Relaxed structures: Fm-3m HfN(100) on Fm-3m GeTe(100)

9 cells of HfN(100) on 5 of GeTe(100), with [01-1] along [01-3]; the film is strained by −1.8% and −1.8% in the plane and +0.8% along its normal. The learned potential PET-MAD placed the film on the substrate, for up to three pairs of terminations. DFT then relaxed up to 6 Å on each side of the interface, with the rest of the substrate held and the rest of the film rigid, and the same atoms of each slab alone.

The interface (40 Ge, 54 Hf, 54 N and 40 Te atoms), relaxed in r2SCAN+rVV10:
188
Lattice="4.2036 8.4071 0 -8.4071 4.2036 0 0 0 50.4" pbc="T T F"
Te -4.203 4.084 7.589
Te 0.001 4.084 7.589
Te -4.203 8.287 7.589
Te 0.001 8.288 7.589
Te -4.203 12.491 7.589
Ge -2.101 2.268 7.761
Ge -6.304 6.472 7.761
Ge -2.101 6.472 7.761
Ge 2.103 6.472 7.761
Ge -2.101 10.676 7.761
Ge -0.004 0.092 10.423
Ge -4.208 4.295 10.423
Ge -0.004 4.295 10.423
Ge -4.208 8.499 10.423
Ge -0.004 8.499 10.423
Te -2.101 2.001 10.543
Te -6.305 6.205 10.543
Te -2.101 6.205 10.543
Te 2.102 6.205 10.543
Te -2.101 10.408 10.543
Te 0 0 13.565
Ge -2.102 2.102 13.565
Te -4.204 4.204 13.565
Te 0 4.204 13.565
Ge -6.305 6.305 13.565
Ge -2.102 6.305 13.565
Ge 2.102 6.305 13.565
Te -4.204 8.407 13.565
Te 0 8.407 13.565
Ge -2.102 10.509 13.565
Ge 0 0 16.538
Te -2.102 2.102 16.538
Ge -4.204 4.204 16.538
Ge 0 4.204 16.538
Te -6.305 6.305 16.538
Te -2.102 6.305 16.538
Te 2.102 6.305 16.538
Ge -4.204 8.407 16.538
Ge 0 8.407 16.538
Te -2.102 10.509 16.538
Te 0 0 19.51
Ge -2.102 2.102 19.51
Te -4.204 4.204 19.51
Te 0 4.204 19.51
Ge -6.305 6.305 19.51
Ge -2.102 6.305 19.51
Ge 2.102 6.305 19.51
Te -4.204 8.407 19.51
Te 0 8.407 19.51
Ge -2.102 10.509 19.51
Ge 0 0 22.482
Te -2.102 2.102 22.482
Ge -4.204 4.204 22.482
Ge 0 4.204 22.482
Te -6.305 6.305 22.482
Te -2.102 6.305 22.482
Te 2.102 6.305 22.482
Ge -4.204 8.407 22.482
Ge 0 8.407 22.482
Te -2.102 10.509 22.482
Ge -2.139 1.929 25.336
Ge -6.319 6.138 25.35
Ge -2.147 6.22 25.349
Te -0.017 0.013 25.41
Ge 2.147 6.169 25.394
Te -4.199 8.412 25.393
Te 0.006 8.417 25.409
Ge -2.103 10.342 25.35
Te -4.212 4.245 25.451
Te -0.016 4.236 25.486
Ge -0.063 4.163 28.25
Te 2.213 6.252 28.544
Te -2.18 2.351 28.637
Ge -4.294 4.202 28.618
Te -6.462 6.379 28.593
Te -2.087 10.625 28.58
Te -1.962 6.531 28.665
Ge -4.342 8.243 28.723
Ge 0.204 8.222 28.715
Ge -4.22 12.476 28.661
Hf 2.313 4.845 31.39
Hf -0.538 6.295 31.381
Hf -3.342 7.65 31.416
Hf 0.88 2.022 31.474
Hf -1.954 3.431 31.484
N 0.17 4.154 31.518
Hf -4.735 4.845 31.515
Hf 3.672 7.652 31.482
Hf 0.863 9.044 31.463
Hf -1.94 10.458 31.518
N -4.042 2.718 31.65
N -1.23 1.336 31.669
N -6.818 4.151 31.656
N -2.647 5.532 31.671
N -5.433 6.928 31.687
N 1.583 6.947 31.679
N -1.271 8.371 31.652
N -4.025 9.78 31.653
N 0.863 2.055 33.705
N -1.928 3.449 33.706
N -4.735 4.843 33.724
N 2.265 4.843 33.682
N -0.532 6.248 33.68
N 3.672 7.65 33.724
N -3.338 7.653 33.716
N 0.863 9.046 33.714
Hf 0.171 4.162 33.843
N -1.936 10.455 33.754
Hf -1.236 1.335 33.876
Hf -4.032 2.744 33.878
Hf -6.846 4.154 33.882
Hf -2.635 5.555 33.869
Hf 1.565 6.946 33.859
Hf -5.429 6.955 33.87
Hf -1.236 8.342 33.864
Hf -4.046 9.746 33.869
Hf 0.867 2.05 36.046
Hf -1.933 3.449 36.042
N 0.166 4.149 36.149
Hf -4.733 4.849 36.056
Hf 2.268 4.849 36.05
Hf -0.534 6.249 36.05
Hf -3.34 7.651 36.065
Hf 3.669 7.656 36.059
Hf 0.866 9.049 36.058
Hf -1.935 10.453 36.056
N -1.234 1.351 36.172
N -4.037 2.745 36.171
N -6.837 4.148 36.172
N -2.632 5.551 36.17
N 1.566 6.95 36.168
N -5.441 6.954 36.171
N -1.236 8.35 36.163
N -4.037 9.755 36.165
Hf -1.234 1.347 38.368
N 0.867 2.048 38.368
Hf -4.037 2.749 38.368
N -1.935 3.449 38.368
Hf -6.839 4.15 38.368
Hf 0.167 4.15 38.368
N -4.737 4.85 38.368
N 2.268 4.85 38.368
Hf -2.636 5.551 38.368
N -0.534 6.252 38.368
Hf -5.438 6.952 38.368
Hf 1.568 6.952 38.368
N -3.336 7.653 38.368
N 3.67 7.653 38.368
Hf -1.234 8.353 38.368
N 0.867 9.054 38.368
Hf -4.037 9.755 38.368
N -1.935 10.455 38.368
N -1.234 1.346 40.645
Hf 0.867 2.047 40.634
N -4.036 2.747 40.645
Hf -1.936 3.448 40.634
N -6.838 4.148 40.645
N 0.168 4.148 40.645
Hf -4.738 4.849 40.634
Hf 2.268 4.849 40.634
N -2.635 5.55 40.645
Hf -0.535 6.25 40.634
N -5.437 6.951 40.645
N 1.569 6.951 40.645
Hf -3.337 7.652 40.634
Hf 3.669 7.652 40.634
N -1.234 8.352 40.645
Hf 0.867 9.053 40.634
N -4.036 9.753 40.645
Hf -1.936 10.454 40.634
Hf -1.233 1.347 42.804
Hf -4.035 2.748 42.804
Hf -6.837 4.15 42.804
Hf 0.168 4.15 42.804
Hf -2.634 5.551 42.804
Hf -5.436 6.952 42.804
Hf 1.57 6.952 42.804
Hf -1.233 8.353 42.804
Hf -4.035 9.754 42.804
N 0.869 2.047 43.026
N -1.933 3.448 43.026
N -4.736 4.849 43.026
N 2.27 4.849 43.026
N -0.532 6.251 43.026
N -3.334 7.652 43.026
N 3.672 7.652 43.026
N 0.869 9.053 43.026
N -1.933 10.454 43.026

The strained slab of Fm-3m HfN(100) alone (54 Hf and 54 N atoms), relaxed in r2SCAN+rVV10:
108
Lattice="4.2036 8.4071 0 -8.4071 4.2036 0 0 0 25.6" pbc="T T F"
N -1.26 1.394 7.063
N -4.062 2.795 7.063
N -6.864 4.196 7.063
N 0.141 4.196 7.063
N -2.661 5.598 7.063
N -5.463 6.999 7.064
N 1.542 6.999 7.063
N -1.26 8.4 7.064
N -4.062 9.801 7.063
Hf 0.842 2.095 7.266
Hf -1.96 3.496 7.266
Hf -4.763 4.897 7.266
Hf 2.243 4.897 7.266
Hf -0.559 6.298 7.266
Hf -3.362 7.699 7.266
Hf 3.644 7.699 7.266
Hf 0.842 9.101 7.266
Hf -1.96 10.502 7.266
N 0.842 2.095 9.367
N -1.96 3.496 9.367
N -4.763 4.897 9.367
N 2.243 4.897 9.367
N -0.559 6.298 9.367
N -3.361 7.699 9.367
N 3.644 7.7 9.367
N 0.842 9.101 9.367
N -1.96 10.502 9.367
Hf -1.26 1.394 9.468
Hf -4.062 2.795 9.468
Hf -6.865 4.196 9.468
Hf 0.141 4.197 9.468
Hf -2.661 5.598 9.468
Hf -5.463 6.999 9.468
Hf 1.543 6.999 9.468
Hf -1.26 8.4 9.468
Hf -4.062 9.801 9.468
Hf 0.843 2.095 11.604
Hf -1.96 3.496 11.604
Hf -4.762 4.897 11.604
Hf 2.244 4.897 11.604
Hf -0.559 6.299 11.604
Hf -3.361 7.7 11.604
Hf 3.645 7.7 11.604
Hf 0.843 9.101 11.604
Hf -1.96 10.502 11.604
N -1.259 1.394 11.737
N -4.062 2.796 11.737
N -6.864 4.197 11.737
N 0.142 4.197 11.737
N -2.66 5.598 11.737
N -5.463 6.999 11.737
N 1.543 6.999 11.737
N -1.259 8.4 11.737
N -4.062 9.802 11.737
Hf -1.259 1.395 13.931
N 0.843 2.095 13.931
Hf -4.062 2.796 13.931
N -1.96 3.496 13.931
Hf -6.864 4.197 13.931
Hf 0.142 4.197 13.931
N -4.762 4.897 13.931
N 2.244 4.898 13.931
Hf -2.66 5.598 13.931
N -0.559 6.299 13.931
Hf -5.463 6.999 13.931
Hf 1.543 6.999 13.931
N -3.361 7.7 13.931
N 3.645 7.7 13.931
Hf -1.259 8.4 13.931
N 0.843 9.101 13.931
Hf -4.062 9.802 13.931
N -1.96 10.502 13.931
N -1.258 1.393 16.208
Hf 0.842 2.094 16.196
N -4.061 2.794 16.208
Hf -1.96 3.495 16.196
N -6.863 4.196 16.208
N 0.143 4.196 16.208
Hf -4.763 4.896 16.196
Hf 2.243 4.896 16.196
N -2.66 5.597 16.208
Hf -0.559 6.298 16.196
N -5.462 6.998 16.208
N 1.544 6.998 16.208
Hf -3.361 7.699 16.196
Hf 3.644 7.699 16.196
N -1.258 8.399 16.208
Hf 0.842 9.1 16.196
N -4.061 9.8 16.208
Hf -1.96 10.501 16.196
Hf -1.257 1.394 18.367
Hf -4.06 2.796 18.367
Hf -6.862 4.197 18.367
Hf 0.144 4.197 18.367
Hf -2.659 5.598 18.367
Hf -5.461 6.999 18.367
Hf 1.545 6.999 18.367
Hf -1.257 8.4 18.367
Hf -4.06 9.801 18.367
N 0.845 2.094 18.588
N -1.958 3.495 18.588
N -4.76 4.896 18.588
N 2.246 4.897 18.588
N -0.557 6.298 18.588
N -3.359 7.699 18.588
N 3.647 7.699 18.588
N 0.845 9.1 18.588
N -1.958 10.501 18.588
